Relaxed structures: amorphous SiO2/HfO2 with an oxide layer of 50% Ge and 50% Sn

Each slab has the added oxide between SiO2 below and HfO2 above. Learned potentials melted, quenched and relaxed it. DFT then relaxed only its middle, for up to 12 steps.

A slab (Ge4Hf24O112Si24Sn4), relaxed in r2SCAN:
168
Lattice="10.5 0 0 0 10.5 0 0 0 29" pbc="T T F"
O 2.17 0.05 5.118
O 4.675 0.869 5.143
O 9.89 1.242 5.077
O 7.197 1.579 5.32
O 4.207 8.718 5.479
O 5.341 3.475 5.598
Si 3.661 10.243 5.748
Si 0.76 0.581 5.771
Si 5.706 1.906 5.863
O 4.379 6.017 5.857
O 2.787 3.875 5.96
Si 8.631 1.666 6.07
Si 4.265 4.461 6.312
Si 4.683 7.5 6.47
O 0.191 9.733 6.477
O 0.354 4.46 6.628
O 1.183 1.843 6.696
O 8.65 3.185 6.66
O 6.298 7.531 6.731
Si 1.56 3.396 6.907
O 8.454 5.859 7.034
O 8.646 0.603 7.313
Si 9.352 4.511 7.263
O 3.704 10.429 7.373
O 5.608 1.663 7.48
Si 7.62 7.162 7.619
O 8.622 8.437 7.615
Si 9.533 9.768 7.62
O 3.813 7.754 7.826
O 4.452 4.374 7.936
Si 4.726 0.668 8.403
O 2.054 3.38 8.452
O 9.582 4.357 8.859
O 5.634 9.824 8.944
Si 3.202 4.415 9.049
O 2.609 5.913 8.982
O 10.28 9.882 9.036
O 6.96 7.236 9.102
Si 3.244 7.369 9.279
O 0.065 1.965 9.448
O 4.073 1.366 9.691
Si 5.947 8.399 9.712
Si 9.932 3.338 10.043
O 2.05 8.187 10.008
Si 0.3 0.489 10.075
O 4.613 7.572 10.159
O 1.846 0.294 10.472
O 3.536 4.273 10.644
Si 3.329 0.686 10.996
O 8.732 2.781 11.024
O 0.426 4.122 11.039
O 6.865 8.822 11.026
O 10.168 7.614 11.072
O 9.799 0.352 11.367
Si 1.285 7.707 11.394
O 4.28 10.018 11.592
O 2.04 6.296 11.698
Si 3.027 5.046 12.027
Sn 8.513 7.969 12.042
Si 9.259 1.695 12.134
O 3.115 1.705 12.247
O 7.96 6.114 12.309
Si 0.579 3.845 12.645
O 1.394 8.662 12.68
Sn 5.903 9.573 12.752
O 0.077 2.313 12.888
O 2.141 4.041 12.953
O 4.243 5.523 12.962
O 8.147 1.346 13.211
O 5.311 7.84 13.27
O 7.818 9.252 13.351
O 10.213 4.853 13.535
Ge 8.578 5.409 13.797
Sn 3.55 0.961 13.985
Si 4.42 6.758 14.032
O 5.416 0.444 14.074
O 7.601 4.029 14.229
O 3.03 7.354 14.545
Hf 1.528 8.626 14.695
O 8.807 6.756 14.844
O 10.068 9.521 14.843
Sn 8.712 0.563 14.925
O 5.156 3.377 15.145
O 2.601 10.215 15.178
O 5.31 6.226 15.283
O 2.911 2.171 15.407
Si 6.768 3.445 15.5
O 7.243 1.924 15.862
Si 3.76 3.481 15.942
O 9.993 1.69 15.97
O 2.799 4.762 15.96
Hf 9.16 8.196 16.227
O 7.772 9.854 16.165
O 0.758 7.745 16.325
O 6.917 4.531 16.696
Ge 6.202 6.111 16.737
O 7.424 7.309 17.094
Hf 2.72 0.963 17.34
O 3.744 3.063 17.522
O 4.52 0.215 17.578
Hf 6.649 0.602 17.557
Ge 9.738 1.993 17.663
Hf 1.915 4.677 17.763
O 0.078 5.413 17.758
O 1.49 10.056 17.796
O 1.002 2.511 17.999
O 9.623 8.556 18.134
O 5.305 6.363 18.222
O 6.174 2.332 18.314
O 8.858 3.342 18.271
O 8.762 0.69 18.398
Hf 1.313 8.151 18.409
O 2.493 6.395 18.473
O 6.369 9.455 18.674
Ge 9.494 4.793 19.014
Hf 7.143 7.498 19.2
O 3.02 1.401 19.404
O 8.187 5.812 19.387
O 3.132 8.538 19.356
Hf 4.743 2.795 19.558
O 2.847 4.129 19.59
Hf 4.619 9.755 19.743
Hf 4.056 6.242 19.848
Hf 9.545 9.747 19.866
Hf 1.484 2.558 20.072
O 0.232 4.266 20.198
O 0.48 8.362 20.233
O 0.28 1.009 20.346
O 5.266 4.634 20.307
O 5.379 1.038 20.402
O 5.402 7.828 20.361
O 8.121 8.563 20.395
O 4.166 2.798 22.006
O 9.417 2.792 22.002
O 4.159 6.307 22.01
O 9.411 6.302 22.003
O 4.157 9.805 22.007
O 9.407 9.802 22.001
O 1.444 2.799 22.195
O 6.694 2.8 22.195
O 1.437 6.301 22.202
O 6.686 6.303 22.204
O 1.435 9.803 22.201
O 6.685 9.801 22.203
Hf 0.323 1.051 22.487
Hf 5.572 1.052 22.49
Hf 0.328 4.547 22.486
Hf 5.577 4.549 22.491
Hf 0.322 8.052 22.488
Hf 5.57 8.053 22.495
Hf 2.91 2.799 23.589
Hf 8.161 2.797 23.586
Hf 2.908 6.302 23.592
Hf 8.161 6.3 23.588
Hf 2.906 9.803 23.592
Hf 8.158 9.8 23.588
O 9.451 1.046 23.961
O 1.758 1.055 24.016
O 4.201 1.052 23.964
O 7.011 1.053 24.016
O 1.764 4.549 24.015
O 7.016 4.548 24.015
O 9.455 4.546 23.954
O 4.205 4.551 23.96
O 1.759 8.052 24.015
O 4.199 8.057 23.968
O 7.011 8.051 24.018
O 9.451 8.052 23.958

A slab (Ge4Hf24O112Si24Sn4), relaxed in r2SCAN:
168
Lattice="10.5 0 0 0 10.5 0 0 0 29" pbc="T T F"
O 2.688 8.373 5.173
O 5.634 8.903 5.213
O 8.114 7.74 5.271
O 8.917 5.226 5.505
O 0.233 7.231 5.495
O 9.83 2.774 5.718
O 2.514 5.866 5.843
O 7.098 3.295 5.922
Si 9.237 6.753 5.933
Si 4.132 8.754 5.875
O 1.936 1.716 5.994
Si 1.753 7.309 6.021
Si 7.04 8.724 6.017
O 4.581 2.198 6.183
Si 8.638 3.799 6.219
O 4.945 4.82 6.164
O 7.721 10.191 6.236
Si 0.407 1.832 6.545
O 3.812 10.216 6.483
O 10.269 0.332 6.59
Si 5.612 3.394 6.587
Si 3.354 1.25 6.695
Si 3.883 5.871 6.738
O 4.424 7.41 6.763
Si 8.854 0.055 7.349
O 6.888 8.104 7.539
O 9.16 6.843 7.556
O 1.863 7.658 7.64
O 8.757 3.938 7.846
O 0.353 2.418 8.083
O 8.46 1.379 8.199
O 5.71 3.415 8.191
O 3.043 1.366 8.263
O 3.432 5.638 8.293
Si 8.254 7.881 8.411
O 9.001 9.326 8.393
Si 9.342 2.672 8.677
Si 2.546 6.866 8.918
O 3.442 8.053 9.584
Si 3.764 1.356 9.694
O 5.424 1.353 9.687
Si 5.371 3.022 9.727
O 8.078 7.448 9.925
O 1.525 6.264 10.014
O 3.754 2.944 10.162
O 9.236 2.677 10.275
O 3.156 0.149 10.535
Si 3.219 9.053 10.822
O 6.144 3.868 10.86
O 10.366 0.367 11.028
Si 9.263 1.503 11.39
Si 8.652 7.338 11.437
O 1.692 8.765 11.356
O 9.497 5.964 11.571
O 5.222 6.23 11.635
O 7.782 0.825 11.673
Sn 0.923 6.02 11.849
O 4.423 8.834 11.846
O 9.685 8.535 11.886
Si 0.403 9.599 11.906
O 1.602 4.218 12.239
Si 5.697 4.783 12.162
O 7.381 7.435 12.378
Ge 5.655 7.749 12.507
O 9.768 2.276 12.725
Si 6.826 0.455 12.941
O 4.459 4.101 12.955
O 5.486 1.365 13.068
O 6.946 4.816 13.209
Ge 2.835 3.641 13.267
O 6.384 9.479 13.344
O 2.912 1.855 13.374
O 0.856 10.144 13.358
O 1.067 6.814 13.631
Si 4.253 1.262 14.111
O 5.01 7.282 14.091
O 7.789 0.997 14.206
Ge 9.098 2.27 14.301
Si 7.746 5.114 14.593
O 8.781 6.364 14.649
O 3.889 10.286 14.74
O 8.767 3.836 14.816
O 2.517 4.011 14.998
Hf 10.456 7.233 15.189
Sn 5.072 8.746 15.33
O 9.804 9.181 15.323
Hf 1.095 10.399 15.262
O 9.994 1.289 15.439
O 4.496 2.26 15.407
O 6.759 5.169 15.869
O 1.708 8.62 15.94
Si 3.139 2.91 16.022
O 6.902 9.085 15.998
Sn 8.364 10.456 15.956
O 2.093 1.64 16.221
O 7.553 1.533 16.805
O 0.339 6.308 16.936
O 4.953 7.986 17.207
O 3.261 3.618 17.501
O 0.488 10.375 17.618
O 8.602 3.76 17.765
Hf 7.031 4.898 17.794
O 8.485 9.729 17.812
O 7.868 6.828 17.929
O 5.934 3.154 18.048
O 0.724 3.26 18.027
O 2.694 6.821 17.96
Hf 1.78 8.655 17.991
O 3 10.332 17.992
Hf 1.54 5.118 18.062
Hf 6.775 8.572 18.086
Sn 1.586 1.46 18.239
O 5.934 10.479 18.165
Ge 6.74 1.581 18.374
O 5.354 5.332 19.056
O 0.142 8.356 19.202
Hf 4.347 3.416 19.365
Hf 9.587 3.354 19.357
Hf 9.254 6.781 19.408
Hf 4.137 6.893 19.361
Hf 9.58 10.169 19.365
O 0.141 5.257 19.482
Hf 4.37 10.31 19.463
O 0.074 1.441 19.641
O 8.057 1.575 19.641
O 2.871 1.785 19.745
O 5.412 8.473 19.665
O 5.348 1.639 19.796
O 2.873 5.02 19.795
O 2.849 8.617 19.843
O 8.086 5.071 19.876
O 8.118 8.566 19.898
O 3.967 3.348 21.484
O 9.219 3.34 21.486
O 3.973 6.84 21.484
O 9.222 6.842 21.483
O 3.972 10.338 21.487
O 9.221 10.339 21.486
O 1.442 3.341 21.681
O 6.692 3.341 21.68
O 1.448 6.843 21.675
O 6.697 6.842 21.683
O 1.446 10.341 21.681
O 6.696 10.34 21.677
Hf 2.558 1.591 21.97
Hf 7.81 1.591 21.97
Hf 2.561 5.092 21.968
Hf 7.809 5.091 21.969
Hf 2.565 8.592 21.97
Hf 7.814 8.591 21.971
Hf 5.222 3.341 23.067
Hf 10.473 3.34 23.07
Hf 5.226 6.841 23.07
Hf 10.479 6.841 23.065
Hf 5.229 10.339 23.068
Hf 10.476 10.339 23.069
O 3.933 1.597 23.439
O 9.181 1.592 23.443
O 3.929 5.094 23.444
O 9.182 5.094 23.44
O 3.938 8.59 23.444
O 9.188 8.592 23.443
O 1.122 1.59 23.497
O 6.372 1.589 23.493
O 1.123 5.091 23.491
O 6.371 5.09 23.494
O 1.129 8.589 23.493
O 6.379 8.592 23.495

A slab (Ge4Hf24O112Si24Sn4), relaxed in r2SCAN:
168
Lattice="10.5 0 0 0 10.5 0 0 0 29" pbc="T T F"
O 8.064 9.692 5.032
O 6.904 7.275 5.274
O 8.141 2.042 5.473
O 1.685 6.778 5.543
O 9.667 7.594 5.548
O 1.143 9.414 5.537
O 4.306 6.373 5.67
Si 8.178 8.204 5.737
O 1.596 1.596 5.851
O 2.412 4.269 5.911
Si 8.206 0.493 6.027
Si 0.683 7.931 6.071
O 10.346 3.455 6.226
Si 2.838 5.842 6.197
Si 5.647 7.048 6.326
Si 0.858 0.258 6.419
O 9.749 0.4 6.541
Si 1.409 3.101 6.484
Si 8.802 3.103 6.55
O 8.108 4.556 6.725
O 6.993 0.261 7.122
O 5.395 8.51 7.055
O 7.948 8.412 7.358
O 6.148 6.028 7.474
O 0.767 7.976 7.701
O 2.857 6.079 7.791
Si 6.639 9.309 7.79
O 8.52 2.298 7.947
O 1.36 10.481 7.942
Si 7.375 5.182 8.042
O 1.627 2.932 8.071
Si 0.899 9.18 8.792
O 6.852 3.969 8.976
O 8.245 6.135 9.035
Si 3.424 5.641 9.233
O 6.329 9.44 9.339
Si 7.764 2.671 9.362
O 3.571 4.027 9.362
Si 2.384 2.931 9.466
O 4.833 6.374 9.589
O 10.161 9.431 9.805
O 2.077 8.926 9.857
O 2.935 1.568 10.12
O 6.697 1.726 10.129
O 2.315 6.078 10.328
O 9.01 2.848 10.405
O 1.202 3.264 10.488
O 10.162 5.207 10.492
Si 8.782 6.027 10.562
Si 6.612 9.335 10.929
Si 10.26 3.686 10.973
Si 5.027 7.119 11.018
O 4.269 8.549 10.968
O 9.209 7.423 11.222
Si 9.491 9.004 11.218
O 8.122 9.806 11.184
O 6.499 7.731 11.325
Si 2.755 8.958 11.31
O 7.787 5.189 11.517
Si 3.125 1.442 11.749
Si 6.107 1.553 11.657
O 5.877 10.449 11.838
Si 2.625 6.226 11.921
O 4.603 2.07 11.97
O 4.252 6.13 12.03
O 2.78 10.386 12.061
O 2.155 7.762 12.271
O 10.347 3.542 12.614
O 2.183 2.31 12.742
O 7.082 2.327 12.684
O 2.017 5.019 12.748
O 10.109 9.31 12.712
Si 1.385 3.622 13.249
Sn 7.526 4.17 13.152
O 6.072 5.249 13.817
O 0.065 6.546 14.037
O 4.571 7.697 14.04
Sn 9.496 8.172 14.213
O 7.635 7.934 14.641
O 1.493 3.754 14.846
O 8.476 4.124 14.857
Sn 6.068 6.793 15.026
Ge 3.579 8.124 15.386
O 2.658 9.614 15.39
Ge 0.759 6.584 15.67
O 2.495 6.779 15.699
O 10.424 8.188 16.079
O 10.461 1.803 16.213
O 2.632 1.796 16.342
O 7.348 1.849 16.443
Ge 1.262 2.94 16.358
Sn 7.364 3.851 16.453
O 0.14 5.223 16.5
O 6.011 5.324 16.52
O 5.022 8.189 16.455
Ge 2.458 0.134 16.778
Hf 8.985 1.461 17.427
O 8.863 3.68 17.877
O 8.897 10.045 17.939
O 1.237 3.546 18.041
O 1.235 10.133 17.966
O 3.775 10.474 17.965
O 3.928 3.387 18.315
O 6.363 3.417 18.301
O 3.846 6.826 18.318
O 1.096 6.92 18.343
O 9.085 6.859 18.258
Hf 10.24 8.543 18.445
O 6.21 10.384 18.429
Hf 10.327 5.207 18.517
O 6.336 6.935 18.485
Hf 5.019 5.183 18.647
Hf 5.078 8.565 18.558
Hf 5.082 1.665 18.665
O 8.687 1.628 19.479
Hf 2.438 3.339 19.781
Hf 7.731 3.423 19.846
Hf 2.475 6.894 19.802
Hf 7.758 6.88 19.847
Hf 7.685 10.289 19.803
Hf 2.305 10.433 19.838
O 3.566 8.732 19.928
O 3.642 1.544 20.018
O 8.866 5.081 20.048
O 8.876 8.64 20.029
O 3.563 5.115 20.101
O 1.06 5.056 20.2
O 1.005 8.736 20.2
O 1.155 1.625 20.256
O 6.298 1.713 20.289
O 6.308 5.084 20.267
O 6.333 8.649 20.296
O 2.213 3.388 21.924
O 7.469 3.385 21.933
O 2.218 6.884 21.924
O 7.469 6.878 21.929
O 2.213 10.381 21.924
O 7.463 10.387 21.931
O 4.939 3.384 22.118
O 10.189 3.388 22.129
O 4.941 6.884 22.126
O 10.19 6.888 22.121
O 4.937 10.387 22.126
O 10.183 10.384 22.116
Hf 0.799 1.634 22.404
Hf 6.054 1.636 22.416
Hf 0.804 5.138 22.41
Hf 6.056 5.133 22.412
Hf 0.803 8.638 22.406
Hf 6.051 8.635 22.412
Hf 3.466 3.383 23.508
Hf 8.717 3.385 23.519
Hf 3.465 6.883 23.512
Hf 8.719 6.884 23.514
Hf 3.463 10.384 23.511
Hf 8.717 10.383 23.513
O 2.166 1.634 23.877
O 4.608 1.639 23.937
O 7.419 1.638 23.892
O 9.861 1.63 23.932
O 2.168 5.139 23.887
O 4.61 5.13 23.931
O 7.42 5.134 23.89
O 9.863 5.139 23.937
O 2.17 8.636 23.881
O 4.611 8.633 23.937
O 7.422 8.634 23.883
O 9.864 8.637 23.934

A slab (Ge4Hf24O112Si24Sn4), relaxed in r2SCAN:
168
Lattice="10.5 0 0 0 10.5 0 0 0 29" pbc="T T F"
O 3.106 8.949 5.059
O 0.48 10.253 5.088
O 5.95 8.423 5.21
O 4.925 0.256 5.54
O 8.492 9.428 5.647
Si 4.584 9.181 5.737
O 8.967 1.576 5.788
Si 1.683 9.349 5.782
O 7.892 6.78 5.885
Si 9.61 0.079 5.967
Si 7.364 8.308 6.054
O 0.907 7.991 6.176
O 6.48 2.259 6.303
O 8.209 4.13 6.479
O 10.202 5.732 6.598
Si 5.309 1.259 6.744
Si 8.014 2.541 6.711
Si 8.597 5.654 6.829
O 3.987 2.076 7.112
O 2.145 10.183 7.094
Si 0.682 6.831 7.254
O 4.511 8.769 7.331
O 10.131 0.107 7.524
O 2.105 6.207 7.626
O 7.072 8.589 7.638
O 5.833 0.377 8.007
Si 1.116 0.447 8.087
O 1.533 2.036 8.072
O 8.243 2.182 8.283
Si 3.064 2.583 8.31
Si 5.747 9.278 8.276
O 3.358 4.165 8.378
O 8.265 6.064 8.379
O 0.012 7.313 8.659
Si 2.675 5.5 8.945
Si 9.175 6.833 9.436
Si 8.274 3.179 9.59
O 9.798 3.751 9.647
O 1.282 10.408 9.633
O 3.654 1.951 9.697
O 7.042 4.237 9.723
O 3.581 6.635 9.651
O 5.418 8.644 9.733
O 8.107 7.906 9.919
O 1.562 5.02 10.025
Si 4.713 7.392 10.539
O 8.127 10.478 10.485
Si 0.112 4.716 10.678
O 9.685 6.038 10.743
O 5.684 6.16 10.925
O 8.063 2.459 11.012
Si 8.478 8.986 10.995
Si 6.263 4.653 11.111
O 10.113 8.947 11.125
Si 0.606 10.222 11.094
Si 4.109 2.208 11.233
O 5.118 3.484 11.348
O 10.277 1.053 11.508
Si 8.636 1.102 11.557
O 4.665 0.766 11.846
O 4.072 8.106 11.868
O 2.768 2.464 12.083
O 0.331 4.188 12.184
O 1.645 9.89 12.341
O 7.283 4.757 12.365
O 7.688 8.729 12.359
Sn 3.648 9.818 12.67
O 8.068 0.787 13.022
Sn 1.982 3.86 13.142
O 3.188 5.362 13.388
Si 8.037 9.747 13.602
Ge 7.248 5.334 14.028
O 9.552 9.395 13.98
O 5.666 6.108 14.195
Sn 0.917 9.193 14.5
O 2.966 9.633 14.549
Si 4.251 5.463 14.636
O 8.418 6.52 14.563
O 6.811 9.563 14.592
O 1.692 2.831 14.765
O 7.54 3.956 15.048
O 4.546 3.956 15.098
O 0.732 7.417 15.241
O 4.421 1.415 15.639
O 10.195 4.614 15.822
O 3.522 6.287 15.814
O 0.578 10.36 16.042
Hf 9.603 6.604 16.112
O 5.145 8.469 16.149
Ge 0.84 3.35 16.172
O 8.239 0.468 16.32
Ge 4.845 2.89 16.434
O 10.02 2.156 16.462
Sn 6.926 9.412 16.561
Hf 3.857 10.234 16.551
Si 9.792 0.523 16.729
Hf 8.365 3.554 16.786
O 8.67 8.286 16.868
Ge 4.337 7.174 17.076
O 6.461 2.982 17.289
O 8.464 5.375 17.529
O 5.567 0.166 17.605
O 1.63 3.694 17.61
O 2.656 0.57 17.782
O 3.34 8.456 17.838
O 5.499 6.184 17.892
O 4.148 3.418 17.959
O 9.754 0.13 18.338
O 6.828 8.755 18.519
O 10.234 6.945 18.59
O 2.631 6.219 18.709
O 9.271 3.217 18.781
Hf 8.873 8.462 18.933
Hf 2.57 4.405 19.188
Hf 5.789 3.07 19.338
Hf 9.405 5.293 19.473
O 7.258 1.653 19.603
Hf 6.079 10.46 19.615
Hf 2.556 0.676 19.729
Hf 9.457 1.493 19.828
O 4.559 1.597 19.835
Hf 6.127 6.282 19.802
Hf 2.841 7.924 19.776
O 8.049 6.942 19.949
O 0.926 1.777 19.976
O 7.358 4.483 20.049
O 1.38 9.432 20.098
O 4.511 4.472 20.192
O 0.774 4.609 20.177
O 4.152 9.68 20.171
O 8.064 9.848 20.279
O 4.556 7.252 20.366
O 2.611 0.484 21.83
O 6.112 0.484 21.834
O 9.613 0.485 21.834
O 2.614 5.736 21.84
O 6.113 5.732 21.837
O 9.616 5.736 21.836
O 2.616 3.208 22.029
O 6.115 3.205 22.03
O 9.616 3.208 22.034
O 2.616 8.457 22.032
O 6.116 8.455 22.028
O 9.614 8.457 22.03
Hf 0.865 4.323 22.321
Hf 4.366 4.322 22.319
Hf 7.865 4.32 22.319
Hf 0.864 9.571 22.315
Hf 4.367 9.569 22.314
Hf 7.866 9.571 22.317
Hf 2.615 1.733 23.416
Hf 6.114 1.733 23.42
Hf 9.615 1.733 23.42
Hf 2.614 6.986 23.424
Hf 6.115 6.984 23.421
Hf 9.614 6.985 23.421
O 0.864 0.438 23.787
O 4.364 0.438 23.785
O 7.866 0.437 23.791
O 0.868 2.879 23.844
O 4.365 2.879 23.844
O 7.864 2.879 23.846
O 0.864 5.69 23.795
O 4.366 5.688 23.793
O 7.865 5.689 23.79
O 0.864 8.132 23.844
O 4.366 8.13 23.845
O 7.863 8.13 23.845

A slab (Ge4Hf24O112Si24Sn4), relaxed in r2SCAN:
168
Lattice="10.5 0 0 0 10.5 0 0 0 29" pbc="T T F"
O 5.563 3.87 5.071
O 8.309 4.967 5.085
O 2.836 3.386 5.305
O 0.028 6.51 5.344
O 0.514 9.245 5.46
O 0.252 3.848 5.568
O 1.137 1.319 5.762
Si 7.028 4.199 5.772
Si 9.777 5.136 5.806
Si 4.324 3.213 5.947
O 6.629 0.207 5.965
O 9.182 0.542 5.984
O 7.637 2.713 5.981
Si 1.472 2.885 6.041
O 4.456 1.588 6.075
O 4.326 9.26 6.124
Si 0.607 7.782 6.174
Si 0.201 0.11 6.295
Si 5.103 0.162 6.517
Si 7.81 1.194 6.48
O 2.194 7.564 6.492
O 6.644 5.121 7.067
Si 3.623 8.075 7.063
O 4.559 6.758 7.277
O 4.365 4.037 7.369
O 9.522 5.233 7.394
O 10.154 7.907 7.497
O 1.792 2.909 7.633
Si 5.218 5.362 7.835
O 0.399 10.289 7.917
O 5.194 0.178 8.124
O 7.838 1.337 8.082
O 3.38 8.829 8.489
Si 10.381 8.952 8.73
Si 9.366 4.736 8.902
Si 1.757 3.825 9.049
O 2.182 5.472 9.046
O 8.171 3.68 9.061
Si 4.522 9.693 9.229
Si 8.125 2.103 9.431
O 0.186 3.965 9.415
O 5.426 5.324 9.435
O 1.038 8.127 9.524
O 5.73 8.728 9.703
O 9.157 9.25 9.723
O 9.12 6.032 9.856
Si 1.85 6.785 10.011
O 9.53 1.598 10.071
O 2.51 3.019 10.258
O 6.982 1.859 10.564
O 3.71 10.062 10.607
O 3.198 7.374 10.659
Si 5.899 5.427 10.995
O 0.862 6.292 11.199
O 6.736 6.829 11.158
Si 6.173 8.334 11.207
Si 9.754 6.378 11.298
Si 8.871 9.276 11.329
O 6.91 4.259 11.472
Si 3.449 8.725 11.543
O 7.301 9.395 11.64
Si 9.854 1.506 11.664
Si 7.163 2.735 11.945
Si 2.232 2.763 11.887
O 9.283 7.818 11.915
O 0.876 1.851 12.004
O 4.645 5.455 12
O 9.656 10.445 12.081
O 4.909 8.435 12.24
O 8.732 2.46 12.392
O 1.815 4.206 12.459
O 9.37 5.408 12.52
O 2.23 8.88 12.566
O 3.449 2.045 12.734
O 6.168 2.295 13.118
Sn 0.526 4.944 13.691
Sn 4.821 5.806 13.949
Ge 4.666 2.515 14.003
O 6.764 5.965 13.96
O 0.356 7.005 13.974
Ge 1.803 8.019 14.038
O 3.008 6.718 14.348
Hf 8.477 6.74 14.266
O 4.046 4.072 14.392
O 7.677 8.491 14.621
O 9.345 4.823 14.816
O 1.763 9.22 15.235
O 4.936 9.498 15.202
O 1.468 4.404 15.29
Ge 6.618 9.435 15.634
O 5.225 2.114 15.664
O 7.502 0.371 15.961
O 4.794 5.834 16.053
O 2.864 1.172 16.285
Hf 2.529 5.659 16.259
O 8.46 6.496 16.441
Sn 3.28 9.768 16.394
Ge 8.964 4.734 16.514
O 7.852 3.428 16.569
O 1.072 6.807 16.808
Hf 6.832 1.85 17.07
O 3.578 7.905 17.149
O 6.559 8.519 17.249
Hf 3.81 2.41 17.456
Hf 5.197 6.95 17.576
O 2.829 4.236 17.701
O 10.002 4.385 17.826
O 5.244 0.587 17.878
O 5.65 3.261 18.146
O 9.639 9.155 18.086
O 2.064 9.663 18.089
Hf 8.219 7.714 18.269
Hf 0.96 7.941 18.427
O 6.94 6.196 18.705
O 7.671 0.945 18.999
O 4.463 5.943 19.096
O 3.157 1.769 19.153
O 9.704 6.765 19.207
O 1.927 6.663 19.505
O 0.444 1.17 19.583
Hf 5.976 4.585 19.615
Sn 6.011 10.317 19.599
Hf 9.626 4.835 19.704
Hf 2.651 4.891 19.688
Hf 9.487 10.465 19.656
Hf 2.224 0.211 19.77
O 7.609 8.963 19.985
O 4.279 9.491 20.128
O 7.86 3.946 20.172
O 0.838 4.01 20.214
O 0.665 9.152 20.229
O 4.261 3.804 20.33
O 2.518 5.09 21.846
O 6.017 5.089 21.846
O 2.509 10.34 21.833
O 6.014 10.338 21.832
O 9.512 10.341 21.833
O 9.52 5.095 21.852
O 2.513 2.563 22.037
O 6.016 2.563 22.035
O 9.515 2.567 22.041
O 2.518 7.811 22.03
O 6.016 7.808 22.03
O 9.517 7.813 22.038
Hf 0.766 3.681 22.334
Hf 4.265 3.678 22.326
Hf 7.765 3.681 22.331
Hf 0.767 8.929 22.314
Hf 4.266 8.927 22.312
Hf 7.765 8.926 22.316
Hf 2.512 1.088 23.421
Hf 6.014 1.088 23.419
Hf 9.513 1.088 23.422
Hf 2.519 6.344 23.428
Hf 6.016 6.342 23.429
Hf 9.519 6.345 23.434
O 4.263 2.236 23.85
O 0.774 5.048 23.809
O 4.269 5.047 23.801
O 7.767 5.047 23.806
O 0.77 7.491 23.848
O 4.267 7.492 23.849
O 7.765 7.49 23.85
O 0.761 10.294 23.789
O 4.264 10.295 23.784
O 7.762 10.294 23.789
O 0.763 2.235 23.855
O 7.762 2.236 23.854
